Relaxed surfaces of USbO5 (C2/c)

Miller indices refer to the conventional cell with roughly a = 8.8 Å, b = 6.5 Å, c = 7.5 Å, beta = 115.3°. A slab's termination, or an adsorbate's site, needn't be the most stable one. Unless it was free, the lattice is the bulk crystal's, which may come from another functional.

A (11-2) slab (30 O, 6 Sb and 6 U atoms), relaxed in r2SCAN+U:
42
Lattice="5.4669 0 0 0.5548 10.9301 0 0 0 24.6732" pbc="T T F"
O 5.537 5.794 6.614
O 3.246 8.098 6.784
O 2.34 2.76 7.338
Sb 3.966 1.642 7.65
O 2.912 5.518 7.71
U 1.27 4.449 7.846
Sb 4.407 6.856 7.774
O 0.436 8.232 7.792
O 5.178 3.351 7.901
O 3.336 10.667 7.893
U 1.989 9.379 7.97
O 0.717 10.901 8.561
O 5.468 5.883 9.18
O 3.396 7.797 9.198
O 3.808 1.739 9.635
O 1.792 3.991 9.951
O 1.781 9.392 10.31
U 5.33 0.14 10.821
O 4.424 9.71 10.88
O 1.371 1.467 10.972
Sb 2.859 2.759 11.087
Sb 3.136 8.224 11.087
O 4.348 4.05 11.203
O 1.848 6.738 11.294
U 0.388 5.378 11.353
O 4.491 7.055 11.865
O 3.926 1.527 12.223
O 1.911 3.779 12.539
O 2.876 8.65 12.977
O 0.804 10.564 12.993
O 5.556 5.546 13.614
U 4.284 7.069 14.204
U 4.448 1.068 14.328
O 0.539 2.167 14.272
O 2.937 5.78 14.282
O 5.837 8.215 14.383
Sb 1.866 9.592 14.4
O 2.806 0 14.463
Sb 1.751 3.876 14.525
O 3.377 2.756 14.837
O 3.027 8.35 15.391
O 0.737 10.654 15.56

A (11-2) slab with OH added as an adsorbate (1 H, 31 O, 6 Sb and 6 U atoms, net moment 1 μB), relaxed in r2SCAN+U with the first 14 atoms held:
44
Lattice="5.4669 0 0 0.5548 10.9301 0 0 0 24.6732" pbc="T T F"
O 5.537 5.794 6.614
O 3.246 8.098 6.784
O 2.34 2.76 7.338
Sb 3.966 1.642 7.65
O 2.912 5.518 7.71
U 1.27 4.449 7.846
Sb 4.407 6.856 7.774
O 0.436 8.232 7.792
O 5.178 3.351 7.901
O 3.336 10.667 7.893
U 1.989 9.379 7.97
O 0.717 10.901 8.561
O 5.468 5.883 9.18
O 3.396 7.797 9.198
O 3.801 1.7 9.631
O 1.802 3.935 9.916
O 1.813 9.431 10.315
O 4.479 9.737 10.812
U 5.314 0.148 10.881
O 1.306 1.433 10.922
Sb 2.878 2.744 11.094
Sb 3.131 8.203 11.078
O 4.331 4.043 11.183
O 1.86 6.743 11.293
U 0.386 5.365 11.351
O 4.533 7.08 11.815
O 3.941 1.442 12.136
O 1.827 3.748 12.46
O 0.902 10.517 12.85
O 2.991 8.711 12.939
O 5.571 5.482 13.542
O 2.938 5.907 14.131
U 4.33 7.088 14.175
O 0.637 2.144 14.33
O 0.443 8.165 14.267
Sb 1.921 9.61 14.341
O 2.756 0.065 14.467
O 3.445 2.923 14.46
Sb 1.701 3.863 14.47
U 4.422 1.159 14.598
O 3.071 8.381 15.351
O 0.701 10.535 15.49
O 4.212 1.571 16.654
H 4.603 0.943 17.27

A (11-2) slab with OH added as an adsorbate (1 H, 31 O, 6 Sb and 6 U atoms, net moment 1 μB), relaxed in r2SCAN+U with the first 14 atoms held:
44
Lattice="5.4669 0 0 0.5548 10.9301 0 0 0 24.6732" pbc="T T F"
O 5.537 5.794 6.614
O 3.246 8.098 6.784
O 2.34 2.76 7.338
Sb 3.966 1.642 7.65
O 2.912 5.518 7.71
U 1.27 4.449 7.846
Sb 4.407 6.856 7.774
O 0.436 8.232 7.792
O 5.178 3.351 7.901
O 3.336 10.667 7.893
U 1.989 9.379 7.97
O 0.717 10.901 8.561
O 5.468 5.883 9.18
O 3.396 7.797 9.198
O 3.821 1.775 9.624
O 1.821 4.021 9.957
O 1.747 9.356 10.31
U 5.322 0.166 10.901
O 4.399 9.731 10.891
O 1.381 1.488 10.955
Sb 2.871 2.732 11.1
Sb 3.146 8.257 11.066
O 4.402 4.106 11.171
U 0.401 5.375 11.343
O 1.823 6.691 11.278
O 4.491 7.033 11.795
O 3.99 1.551 12.185
O 1.877 3.83 12.465
O 0.881 10.544 12.949
O 2.897 8.607 12.956
O 5.597 5.489 13.436
O 2.959 5.889 14.146
U 4.305 7.105 14.176
O 0.679 2.142 14.332
O 5.863 8.166 14.293
O 2.813 0.023 14.44
Sb 1.917 9.63 14.356
O 3.459 2.934 14.516
Sb 1.725 3.847 14.486
U 4.457 1.15 14.588
O 3.052 8.369 15.361
O 0.743 10.538 15.558
O 4.245 1.536 16.651
H 4.645 0.892 17.246

A (11-2) slab with O added as an adsorbate (31 O, 6 Sb and 6 U atoms), relaxed in r2SCAN+U with the first 14 atoms held:
43
Lattice="5.4669 0 0 0.5548 10.9301 0 0 0 24.6732" pbc="T T F"
O 5.537 5.794 6.614
O 3.246 8.098 6.784
O 2.34 2.76 7.338
Sb 3.966 1.642 7.65
O 2.912 5.518 7.71
U 1.27 4.449 7.846
Sb 4.407 6.856 7.774
O 0.436 8.232 7.792
O 5.178 3.351 7.901
O 3.336 10.667 7.893
U 1.989 9.379 7.97
O 0.717 10.901 8.561
O 5.468 5.883 9.18
O 3.396 7.797 9.198
O 3.799 1.735 9.606
O 1.836 3.996 9.944
O 1.809 9.41 10.312
O 1.286 1.488 10.872
O 4.485 9.714 10.89
U 5.309 0.173 10.954
Sb 2.872 2.728 11.09
Sb 3.149 8.223 11.072
O 4.414 4.061 11.17
O 1.835 6.695 11.247
U 0.414 5.356 11.349
O 4.508 7.011 11.762
O 3.937 1.444 12.059
O 1.905 3.746 12.491
O 1.076 10.473 12.796
O 2.95 8.562 12.956
O 5.664 5.505 13.376
O 0.349 2.069 14.129
O 3.081 5.845 14.245
U 4.354 7.1 14.209
O 5.858 8.229 14.249
Sb 2.02 9.657 14.335
O 3.581 10.871 14.416
Sb 1.446 3.615 14.512
O 3.085 2.681 15.007
U 4.378 1.126 15.357
O 3.076 8.366 15.37
O 0.967 10.509 15.659
O 5.052 1.987 16.806

A (11-2) slab with O added as an adsorbate (31 O, 6 Sb and 6 U atoms), relaxed in r2SCAN+U with the first 14 atoms held:
43
Lattice="5.4669 0 0 0.5548 10.9301 0 0 0 24.6732" pbc="T T F"
O 5.537 5.794 6.614
O 3.246 8.098 6.784
O 2.34 2.76 7.338
Sb 3.966 1.642 7.65
O 2.912 5.518 7.71
U 1.27 4.449 7.846
Sb 4.407 6.856 7.774
O 0.436 8.232 7.792
O 5.178 3.351 7.901
O 3.336 10.667 7.893
U 1.989 9.379 7.97
O 0.717 10.901 8.561
O 5.468 5.883 9.18
O 3.396 7.797 9.198
O 3.814 1.724 9.623
O 1.822 3.961 9.914
O 1.778 9.392 10.314
O 4.438 9.756 10.837
U 5.318 0.156 10.916
O 1.344 1.434 10.918
Sb 2.885 2.735 11.095
O 4.389 4.079 11.136
Sb 3.143 8.223 11.071
O 1.86 6.677 11.233
U 0.405 5.363 11.351
O 4.544 7.062 11.754
O 4.009 1.487 12.108
O 1.855 3.803 12.41
O 0.911 10.494 12.821
O 2.922 8.605 12.934
O 5.621 5.474 13.366
O 2.989 5.929 14.081
U 4.337 7.113 14.175
O 0.429 8.157 14.23
O 0.814 2.082 14.294
O 3.39 10.92 14.315
O 3.568 3.039 14.379
Sb 1.973 9.64 14.361
Sb 1.784 3.763 14.487
U 4.483 1.175 14.745
O 3.095 8.351 15.348
O 0.782 10.467 15.562
O 4.176 1.526 16.504

A (11-2) slab with O added as an adsorbate (31 O, 6 Sb and 6 U atoms), relaxed in r2SCAN+U with the first 14 atoms held:
43
Lattice="5.4669 0 0 0.5548 10.9301 0 0 0 24.6732" pbc="T T F"
O 5.537 5.794 6.614
O 3.246 8.098 6.784
O 2.34 2.76 7.338
Sb 3.966 1.642 7.65
O 2.912 5.518 7.71
U 1.27 4.449 7.846
Sb 4.407 6.856 7.774
O 0.436 8.232 7.792
O 5.178 3.351 7.901
O 3.336 10.667 7.893
U 1.989 9.379 7.97
O 0.717 10.901 8.561
O 5.468 5.883 9.18
O 3.396 7.797 9.198
O 3.799 1.734 9.633
O 1.817 4.012 9.945
O 1.812 9.424 10.323
U 5.322 0.156 10.811
O 1.335 1.508 10.923
O 4.459 9.671 10.919
Sb 2.856 2.759 11.09
Sb 3.139 8.222 11.096
O 4.37 4.014 11.209
U 0.404 5.36 11.344
O 1.829 6.77 11.3
O 4.462 6.994 11.857
O 3.858 1.486 12.224
O 1.913 3.779 12.53
O 2.909 8.638 13.028
O 0.854 10.671 12.965
O 5.679 5.508 13.593
U 4.318 7.065 14.173
O 5.821 8.266 14.153
O 0.425 2.281 14.278
O 3.061 5.694 14.315
U 4.383 1.106 14.353
Sb 1.808 9.653 14.35
Sb 1.661 3.97 14.511
O 3.386 10.79 14.591
O 3.25 2.688 14.815
O 0.679 10.69 15.525
O 2.513 8.117 15.564
O 3.847 8.12 16.032

A (11-2) slab with O added as an adsorbate (31 O, 6 Sb and 6 U atoms), relaxed in r2SCAN+U with the first 14 atoms held:
43
Lattice="5.4669 0 0 0.5548 10.9301 0 0 0 24.6732" pbc="T T F"
O 5.537 5.794 6.614
O 3.246 8.098 6.784
O 2.34 2.76 7.338
Sb 3.966 1.642 7.65
O 2.912 5.518 7.71
U 1.27 4.449 7.846
Sb 4.407 6.856 7.774
O 0.436 8.232 7.792
O 5.178 3.351 7.901
O 3.336 10.667 7.893
U 1.989 9.379 7.97
O 0.717 10.901 8.561
O 5.468 5.883 9.18
O 3.396 7.797 9.198
O 3.813 1.727 9.624
O 1.814 3.959 9.918
O 1.771 9.389 10.311
O 4.43 9.761 10.836
U 5.313 0.158 10.914
O 1.343 1.43 10.915
Sb 2.881 2.737 11.098
O 4.379 4.088 11.137
Sb 3.138 8.224 11.068
O 1.859 6.675 11.232
U 0.401 5.363 11.353
O 4.544 7.067 11.75
O 4.011 1.5 12.111
O 1.843 3.786 12.423
O 0.901 10.495 12.815
O 2.911 8.6 12.93
O 5.617 5.478 13.368
O 2.981 5.939 14.075
U 4.332 7.12 14.173
O 0.426 8.161 14.225
O 3.374 10.924 14.262
O 0.801 2.082 14.358
O 3.566 3.049 14.403
Sb 1.962 9.646 14.355
Sb 1.777 3.767 14.502
U 4.46 1.168 14.747
O 3.089 8.363 15.342
O 0.772 10.469 15.56
O 4.02 1.423 16.492

A (11-2) slab (30 O, 6 Sb and 6 U atoms), relaxed in r2SCAN+U with the first 14 atoms held:
42
Lattice="5.4669 0 0 0.5548 10.9301 0 0 0 24.6732" pbc="T T F"
O 5.537 5.794 6.614
O 3.246 8.098 6.784
O 2.34 2.76 7.338
Sb 3.966 1.642 7.65
O 2.912 5.518 7.71
U 1.27 4.449 7.846
Sb 4.407 6.856 7.774
O 0.436 8.232 7.792
O 5.178 3.351 7.901
O 3.336 10.667 7.893
U 1.989 9.379 7.97
O 0.717 10.901 8.561
O 5.468 5.883 9.18
O 3.396 7.797 9.198
O 3.817 1.768 9.624
O 1.809 4.012 9.954
O 1.737 9.346 10.303
U 5.328 0.145 10.857
O 4.377 9.748 10.88
O 1.384 1.466 10.952
Sb 2.86 2.746 11.084
O 4.41 4.092 11.149
Sb 3.139 8.249 11.077
O 1.832 6.68 11.264
U 0.402 5.371 11.366
O 4.497 7.049 11.792
O 3.979 1.579 12.183
O 1.955 3.81 12.504
O 0.819 10.516 12.943
O 2.842 8.587 12.962
O 5.582 5.485 13.405
O 2.959 5.859 14.142
U 4.274 7.094 14.179
O 0.693 2.117 14.257
O 5.821 8.167 14.305
U 4.466 1.064 14.354
Sb 1.878 9.615 14.408
O 3.339 10.89 14.393
Sb 1.757 3.75 14.554
O 3.43 2.824 14.921
O 3.009 8.322 15.377
O 0.73 10.551 15.602

A (11-2) slab with O2H added as an adsorbate (1 H, 32 O, 6 Sb and 6 U atoms, net moment 1 μB), relaxed in r2SCAN+U with the first 14 atoms held:
45
Lattice="5.4669 0 0 0.5548 10.9301 0 0 0 24.6732" pbc="T T F"
O 5.537 5.794 6.614
O 3.246 8.098 6.784
O 2.34 2.76 7.338
Sb 3.966 1.642 7.65
O 2.912 5.518 7.71
U 1.27 4.449 7.846
Sb 4.407 6.856 7.774
O 0.436 8.232 7.792
O 5.178 3.351 7.901
O 3.336 10.667 7.893
U 1.989 9.379 7.97
O 0.717 10.901 8.561
O 5.468 5.883 9.18
O 3.396 7.797 9.198
O 3.809 1.739 9.635
O 1.791 3.982 9.951
O 1.782 9.395 10.313
U 5.326 0.143 10.848
O 4.43 9.709 10.883
O 1.367 1.462 10.971
Sb 2.863 2.748 11.095
Sb 3.136 8.223 11.082
O 4.332 4.062 11.206
U 0.387 5.373 11.338
O 1.852 6.735 11.297
O 4.497 7.056 11.86
O 3.941 1.519 12.216
O 1.865 3.769 12.524
O 2.901 8.657 12.972
O 0.831 10.57 12.99
O 5.558 5.528 13.611
O 2.924 5.805 14.243
U 4.293 7.073 14.185
U 4.441 1.096 14.405
O 0.546 2.163 14.369
O 5.854 8.196 14.363
Sb 1.878 9.592 14.383
O 2.815 0.019 14.475
Sb 1.73 3.924 14.502
O 3.391 2.839 14.708
O 3.043 8.357 15.384
O 0.761 10.613 15.568
O 3.915 1.193 16.954
O 4.858 1.867 17.618
H 4.608 1.752 18.554

A (11-2) slab with O2H added as an adsorbate (1 H, 32 O, 6 Sb and 6 U atoms, net moment 1 μB), relaxed in r2SCAN+U with the first 14 atoms held:
45
Lattice="5.4669 0 0 0.5548 10.9301 0 0 0 24.6732" pbc="T T F"
O 5.537 5.794 6.614
O 3.246 8.098 6.784
O 2.34 2.76 7.338
Sb 3.966 1.642 7.65
O 2.912 5.518 7.71
U 1.27 4.449 7.846
Sb 4.407 6.856 7.774
O 0.436 8.232 7.792
O 5.178 3.351 7.901
O 3.336 10.667 7.893
U 1.989 9.379 7.97
O 0.717 10.901 8.561
O 5.468 5.883 9.18
O 3.396 7.797 9.198
O 3.809 1.74 9.635
O 1.791 3.985 9.951
O 1.779 9.392 10.314
U 5.328 0.142 10.84
O 4.425 9.709 10.886
O 1.372 1.463 10.976
Sb 2.862 2.752 11.093
Sb 3.135 8.224 11.083
O 4.336 4.059 11.204
U 0.387 5.375 11.341
O 1.851 6.736 11.298
O 4.495 7.057 11.862
O 3.937 1.526 12.223
O 1.878 3.775 12.528
O 2.892 8.656 12.976
O 0.819 10.573 13.004
O 5.555 5.533 13.611
U 4.291 7.072 14.188
O 0.541 2.169 14.344
O 2.927 5.799 14.257
U 4.444 1.091 14.381
O 5.853 8.198 14.373
Sb 1.877 9.589 14.393
O 2.824 0.008 14.479
Sb 1.734 3.916 14.506
O 3.38 2.818 14.745
O 3.043 8.353 15.391
O 0.775 10.62 15.582
O 4.096 1.183 17.003
O 4.918 2.084 17.539
H 4.888 1.888 18.495

A (11-2) slab with O2H added as an adsorbate (1 H, 32 O, 6 Sb and 6 U atoms, net moment 1 μB), relaxed in r2SCAN+U with the first 14 atoms held:
45
Lattice="5.4669 0 0 0.5548 10.9301 0 0 0 24.6732" pbc="T T F"
O 5.537 5.794 6.614
O 3.246 8.098 6.784
O 2.34 2.76 7.338
Sb 3.966 1.642 7.65
O 2.912 5.518 7.71
U 1.27 4.449 7.846
Sb 4.407 6.856 7.774
O 0.436 8.232 7.792
O 5.178 3.351 7.901
O 3.336 10.667 7.893
U 1.989 9.379 7.97
O 0.717 10.901 8.561
O 5.468 5.883 9.18
O 3.396 7.797 9.198
O 3.803 1.7 9.631
O 1.797 3.929 9.919
O 1.803 9.422 10.317
O 4.464 9.746 10.819
U 5.31 0.148 10.887
O 1.311 1.425 10.928
Sb 2.88 2.742 11.093
Sb 3.129 8.2 11.077
O 4.328 4.051 11.177
U 0.386 5.364 11.35
O 1.869 6.725 11.282
O 4.539 7.085 11.813
O 3.95 1.461 12.143
O 1.842 3.748 12.467
O 2.961 8.679 12.937
O 0.88 10.508 12.85
O 5.572 5.493 13.548
O 2.943 5.89 14.167
U 4.324 7.089 14.176
O 0.644 2.123 14.293
O 0.432 8.177 14.281
Sb 1.917 9.607 14.34
O 2.773 0.045 14.374
O 3.483 2.965 14.522
Sb 1.702 3.842 14.466
U 4.419 1.146 14.611
O 3.07 8.383 15.35
O 0.719 10.56 15.489
O 3.576 1.186 16.628
O 4.717 2.015 16.921
H 4.315 2.898 16.95

A (11-2) slab with O2H added as an adsorbate (1 H, 32 O, 6 Sb and 6 U atoms, net moment 1 μB), relaxed in r2SCAN+U with the first 14 atoms held:
45
Lattice="5.4669 0 0 0.5548 10.9301 0 0 0 24.6732" pbc="T T F"
O 5.537 5.794 6.614
O 3.246 8.098 6.784
O 2.34 2.76 7.338
Sb 3.966 1.642 7.65
O 2.912 5.518 7.71
U 1.27 4.449 7.846
Sb 4.407 6.856 7.774
O 0.436 8.232 7.792
O 5.178 3.351 7.901
O 3.336 10.667 7.893
U 1.989 9.379 7.97
O 0.717 10.901 8.561
O 5.468 5.883 9.18
O 3.396 7.797 9.198
O 3.824 1.774 9.624
O 1.816 4.01 9.958
O 1.732 9.346 10.311
U 5.317 0.165 10.904
O 4.377 9.746 10.9
O 1.389 1.473 10.963
Sb 2.872 2.729 11.098
Sb 3.142 8.255 11.064
O 4.399 4.115 11.167
U 0.399 5.375 11.344
O 1.83 6.673 11.264
O 4.496 7.042 11.793
O 4.002 1.573 12.191
O 1.892 3.823 12.471
O 2.858 8.57 12.951
O 0.856 10.534 12.952
O 5.606 5.499 13.435
O 2.971 5.871 14.177
U 4.303 7.105 14.175
O 0.694 2.115 14.303
O 5.85 8.18 14.309
O 3.397 10.921 14.325
Sb 1.918 9.628 14.35
Sb 1.737 3.819 14.482
U 4.461 1.125 14.589
O 3.509 2.977 14.579
O 3.052 8.37 15.356
O 0.776 10.568 15.556
O 3.58 1.117 16.592
O 4.695 1.96 16.926
H 4.282 2.838 16.921

A (11-2) slab (30 O, 6 Sb and 6 U atoms), relaxed in r2SCAN+U with the first 14 atoms held:
42
Lattice="5.4669 0 0 0.5548 10.9301 0 0 0 24.6732" pbc="T T F"
O 5.537 5.794 6.614
O 3.246 8.098 6.784
O 2.34 2.76 7.338
Sb 3.966 1.642 7.65
O 2.912 5.518 7.71
U 1.27 4.449 7.846
Sb 4.407 6.856 7.774
O 0.436 8.232 7.792
O 5.178 3.351 7.901
O 3.336 10.667 7.893
U 1.989 9.379 7.97
O 0.717 10.901 8.561
O 5.468 5.883 9.18
O 3.396 7.797 9.198
O 3.794 1.695 9.629
O 1.794 3.938 9.921
O 1.813 9.425 10.308
U 5.324 0.133 10.85
O 4.472 9.749 10.799
O 1.303 1.427 10.915
Sb 2.873 2.757 11.081
Sb 3.127 8.198 11.087
O 4.347 4.026 11.161
O 1.864 6.737 11.286
U 0.39 5.361 11.373
O 4.537 7.09 11.803
O 3.924 1.462 12.137
O 1.898 3.73 12.504
O 0.853 10.52 12.842
O 2.956 8.711 12.943
O 5.539 5.486 13.511
O 2.928 5.895 14.13
U 4.307 7.08 14.174
O 0.423 8.157 14.249
O 0.645 2.126 14.317
U 4.423 1.091 14.371
Sb 1.893 9.593 14.392
O 2.729 0.027 14.47
Sb 1.719 3.796 14.534
O 3.413 2.853 14.843
O 3.048 8.345 15.368
O 0.678 10.518 15.523

A (11-2) slab with OH added as an adsorbate (1 H, 31 O, 6 Sb and 6 U atoms, net moment 1 μB), relaxed in r2SCAN+U with the first 14 atoms held:
44
Lattice="5.4669 0 0 0.5548 10.9301 0 0 0 24.6732" pbc="T T F"
O 5.537 5.794 6.614
O 3.246 8.098 6.784
O 2.34 2.76 7.338
Sb 3.966 1.642 7.65
O 2.912 5.518 7.71
U 1.27 4.449 7.846
Sb 4.407 6.856 7.774
O 0.436 8.232 7.792
O 5.178 3.351 7.901
O 3.336 10.667 7.893
U 1.989 9.379 7.97
O 0.717 10.901 8.561
O 5.468 5.883 9.18
O 3.396 7.797 9.198
O 3.813 1.76 9.625
O 1.807 4.018 9.943
O 1.772 9.37 10.308
U 5.334 0.146 10.838
O 1.372 1.481 10.931
O 4.419 9.718 10.892
Sb 2.854 2.756 11.075
Sb 3.15 8.235 11.091
O 4.391 4.077 11.152
O 1.821 6.698 11.255
U 0.381 5.387 11.358
O 4.481 7.012 11.803
O 3.945 1.556 12.184
O 1.914 3.802 12.483
O 2.847 8.607 12.966
O 0.842 10.608 12.959
O 5.659 5.443 13.398
O 2.956 5.754 14.199
U 4.42 1.121 14.345
O 0.486 2.234 14.256
U 4.28 7.074 14.324
O 5.777 8.277 14.28
O 2.807 0.01 14.418
Sb 1.853 9.611 14.378
Sb 1.704 3.98 14.502
O 3.309 2.78 14.756
O 2.919 8.39 15.431
O 0.712 10.69 15.514
O 5.023 6.277 16.119
H 5.742 6.651 16.639

A (11-2) slab with O added as an adsorbate (31 O, 6 Sb and 6 U atoms), relaxed in r2SCAN+U with the first 14 atoms held:
43
Lattice="5.4669 0 0 0.5548 10.9301 0 0 0 24.6732" pbc="T T F"
O 5.537 5.794 6.614
O 3.246 8.098 6.784
O 2.34 2.76 7.338
Sb 3.966 1.642 7.65
O 2.912 5.518 7.71
U 1.27 4.449 7.846
Sb 4.407 6.856 7.774
O 0.436 8.232 7.792
O 5.178 3.351 7.901
O 3.336 10.667 7.893
U 1.989 9.379 7.97
O 0.717 10.901 8.561
O 5.468 5.883 9.18
O 3.396 7.797 9.198
O 3.795 1.712 9.62
O 1.807 3.98 9.909
O 1.828 9.422 10.31
U 5.334 0.144 10.845
O 1.3 1.463 10.846
O 4.496 9.733 10.812
Sb 2.861 2.762 11.068
O 4.377 4.039 11.111
Sb 3.15 8.202 11.1
O 1.832 6.722 11.246
U 0.378 5.375 11.365
O 4.516 7.004 11.732
O 3.91 1.475 12.111
O 1.858 3.74 12.443
O 0.921 10.612 12.798
O 2.998 8.692 12.95
O 5.643 5.372 13.34
O 2.855 5.728 14.085
O 0.438 8.284 14.082
O 0.424 2.176 14.228
O 2.74 0.089 14.417
U 4.366 1.155 14.377
U 4.289 7.089 14.387
Sb 1.859 9.579 14.367
Sb 1.74 4.113 14.502
O 3.316 2.861 14.69
O 0.652 10.666 15.417
O 2.966 8.467 15.462
O 4.95 6.314 15.896

A (11-2) slab (30 O, 6 Sb and 6 U atoms), relaxed in r2SCAN+U with the first 14 atoms held:
42
Lattice="5.4669 0 0 0.5548 10.9301 0 0 0 24.6732" pbc="T T F"
O 5.537 5.794 6.614
O 3.246 8.098 6.784
O 2.34 2.76 7.338
Sb 3.966 1.642 7.65
O 2.912 5.518 7.71
U 1.27 4.449 7.846
Sb 4.407 6.856 7.774
O 0.436 8.232 7.792
O 5.178 3.351 7.901
O 3.336 10.667 7.893
U 1.989 9.379 7.97
O 0.717 10.901 8.561
O 5.468 5.883 9.18
O 3.396 7.797 9.198
O 3.79 1.691 9.628
O 1.799 3.942 9.916
O 1.832 9.441 10.308
U 5.326 0.135 10.838
O 4.5 9.732 10.788
O 1.286 1.441 10.905
Sb 2.87 2.761 11.078
Sb 3.134 8.196 11.092
O 4.351 4.009 11.174
O 1.859 6.754 11.302
U 0.387 5.365 11.379
O 4.518 7.064 11.818
O 3.888 1.432 12.127
O 1.886 3.733 12.494
O 2.984 8.755 12.933
O 0.856 10.55 12.852
O 5.64 5.459 13.515
O 0.464 2.135 14.189
U 4.301 7.086 14.213
O 2.932 5.689 14.314
O 0.474 8.209 14.3
U 4.399 1.115 14.355
Sb 1.882 9.58 14.377
O 2.762 0.075 14.47
Sb 1.745 4.032 14.502
O 3.365 2.824 14.74
O 3.048 8.414 15.398
O 0.705 10.656 15.469

A (11-2) slab with O2H added as an adsorbate (1 H, 32 O, 6 Sb and 6 U atoms, net moment 1 μB), relaxed in r2SCAN+U with the first 14 atoms held:
45
Lattice="5.4669 0 0 0.5548 10.9301 0 0 0 24.6732" pbc="T T F"
O 5.537 5.794 6.614
O 3.246 8.098 6.784
O 2.34 2.76 7.338
Sb 3.966 1.642 7.65
O 2.912 5.518 7.71
U 1.27 4.449 7.846
Sb 4.407 6.856 7.774
O 0.436 8.232 7.792
O 5.178 3.351 7.901
O 3.336 10.667 7.893
U 1.989 9.379 7.97
O 0.717 10.901 8.561
O 5.468 5.883 9.18
O 3.396 7.797 9.198
O 3.818 1.764 9.625
O 1.805 4.022 9.944
O 1.772 9.371 10.309
U 5.334 0.151 10.838
O 1.378 1.48 10.916
O 4.419 9.724 10.886
Sb 2.853 2.759 11.074
Sb 3.151 8.239 11.09
O 4.384 4.088 11.154
O 1.82 6.704 11.255
U 0.379 5.391 11.359
O 4.492 7.019 11.783
O 3.949 1.566 12.185
O 1.884 3.787 12.478
O 2.879 8.623 12.968
O 0.857 10.629 12.959
O 5.628 5.447 13.413
O 2.938 5.773 14.024
O 5.797 8.266 14.207
O 0.487 2.244 14.302
U 4.274 7.073 14.301
O 2.811 0.022 14.427
U 4.427 1.128 14.352
Sb 1.851 9.607 14.376
Sb 1.738 4.009 14.497
O 3.326 2.808 14.751
O 2.933 8.399 15.438
O 0.705 10.678 15.515
O 5.223 6.606 16.21
O 3.932 6.105 16.624
H 3.559 6.871 17.094

A (11-2) slab with O2H added as an adsorbate (1 H, 32 O, 6 Sb and 6 U atoms, net moment 1 μB), relaxed in r2SCAN+U with the first 14 atoms held:
45
Lattice="5.4669 0 0 0.5548 10.9301 0 0 0 24.6732" pbc="T T F"
O 5.537 5.794 6.614
O 3.246 8.098 6.784
O 2.34 2.76 7.338
Sb 3.966 1.642 7.65
O 2.912 5.518 7.71
U 1.27 4.449 7.846
Sb 4.407 6.856 7.774
O 0.436 8.232 7.792
O 5.178 3.351 7.901
O 3.336 10.667 7.893
U 1.989 9.379 7.97
O 0.717 10.901 8.561
O 5.468 5.883 9.18
O 3.396 7.797 9.198
O 3.812 1.758 9.625
O 1.804 4.016 9.943
O 1.769 9.369 10.308
U 5.333 0.145 10.837
O 1.375 1.477 10.938
O 4.414 9.722 10.885
Sb 2.854 2.757 11.074
O 4.389 4.077 11.146
Sb 3.148 8.235 11.09
O 1.822 6.701 11.256
U 0.38 5.388 11.36
O 4.482 7.02 11.808
O 3.95 1.559 12.184
O 1.917 3.801 12.485
O 2.855 8.618 12.967
O 0.828 10.595 12.964
O 5.65 5.438 13.387
O 2.928 5.793 14.179
U 4.422 1.119 14.342
O 0.496 2.219 14.259
U 4.273 7.077 14.317
O 5.803 8.243 14.303
O 2.797 0.033 14.41
Sb 1.852 9.609 14.383
Sb 1.713 3.971 14.505
O 3.326 2.792 14.76
O 2.964 8.426 15.431
O 0.707 10.679 15.522
O 4.826 6.087 16.143
O 0.643 6.44 16.674
H 0.392 7.039 17.393

A (11-2) slab with O2H added as an adsorbate (1 H, 32 O, 6 Sb and 6 U atoms, net moment 1 μB), relaxed in r2SCAN+U with the first 14 atoms held:
45
Lattice="5.4669 0 0 0.5548 10.9301 0 0 0 24.6732" pbc="T T F"
O 5.537 5.794 6.614
O 3.246 8.098 6.784
O 2.34 2.76 7.338
Sb 3.966 1.642 7.65
O 2.912 5.518 7.71
U 1.27 4.449 7.846
Sb 4.407 6.856 7.774
O 0.436 8.232 7.792
O 5.178 3.351 7.901
O 3.336 10.667 7.893
U 1.989 9.379 7.97
O 0.717 10.901 8.561
O 5.468 5.883 9.18
O 3.396 7.797 9.198
O 3.788 1.69 9.63
O 1.793 3.941 9.912
O 1.845 9.446 10.315
U 5.325 0.137 10.835
O 4.513 9.724 10.805
O 1.281 1.443 10.887
Sb 2.862 2.76 11.08
Sb 3.138 8.183 11.1
O 4.334 4.012 11.171
O 1.846 6.755 11.275
U 0.375 5.369 11.361
O 4.513 7.041 11.821
O 3.885 1.436 12.134
O 1.848 3.717 12.481
O 2.991 8.733 12.946
O 0.881 10.596 12.856
O 5.648 5.422 13.516
O 2.919 5.792 14.084
O 5.872 8.218 14.125
O 0.446 2.218 14.292
U 4.314 7.052 14.3
Sb 1.859 9.58 14.344
U 4.374 1.142 14.377
O 2.749 0.058 14.488
Sb 1.668 4.065 14.475
O 3.314 2.807 14.676
O 2.934 8.383 15.415
O 0.647 10.626 15.435
O 4.701 6.004 16.185
O 5.06 7.306 16.688
H 4.226 7.622 17.079

A (11-2) slab with O2H added as an adsorbate (1 H, 32 O, 6 Sb and 6 U atoms, net moment 1 μB), relaxed in r2SCAN+U with the first 14 atoms held:
45
Lattice="5.4669 0 0 0.5548 10.9301 0 0 0 24.6732" pbc="T T F"
O 5.537 5.794 6.614
O 3.246 8.098 6.784
O 2.34 2.76 7.338
Sb 3.966 1.642 7.65
O 2.912 5.518 7.71
U 1.27 4.449 7.846
Sb 4.407 6.856 7.774
O 0.436 8.232 7.792
O 5.178 3.351 7.901
O 3.336 10.667 7.893
U 1.989 9.379 7.97
O 0.717 10.901 8.561
O 5.468 5.883 9.18
O 3.396 7.797 9.198
O 3.814 1.759 9.625
O 1.808 4.021 9.944
O 1.775 9.373 10.31
U 5.335 0.147 10.837
O 1.372 1.483 10.925
O 4.425 9.715 10.883
Sb 2.854 2.757 11.073
O 4.391 4.075 11.149
Sb 3.151 8.236 11.09
O 1.812 6.71 11.263
U 0.379 5.388 11.362
O 4.476 7.003 11.793
O 3.942 1.557 12.187
O 1.905 3.794 12.482
O 2.887 8.63 12.969
O 0.845 10.62 12.959
O 5.641 5.43 13.402
O 2.92 5.808 14.11
O 5.812 8.236 14.168
U 4.413 1.119 14.347
O 0.485 2.234 14.292
U 4.273 7.082 14.305
O 2.793 0.018 14.434
Sb 1.84 9.6 14.374
Sb 1.71 3.985 14.498
O 3.316 2.792 14.752
O 2.894 8.387 15.444
O 0.676 10.658 15.508
O 4.795 5.963 16.122
O 5.04 7.266 16.688
H 4.2 7.468 17.136
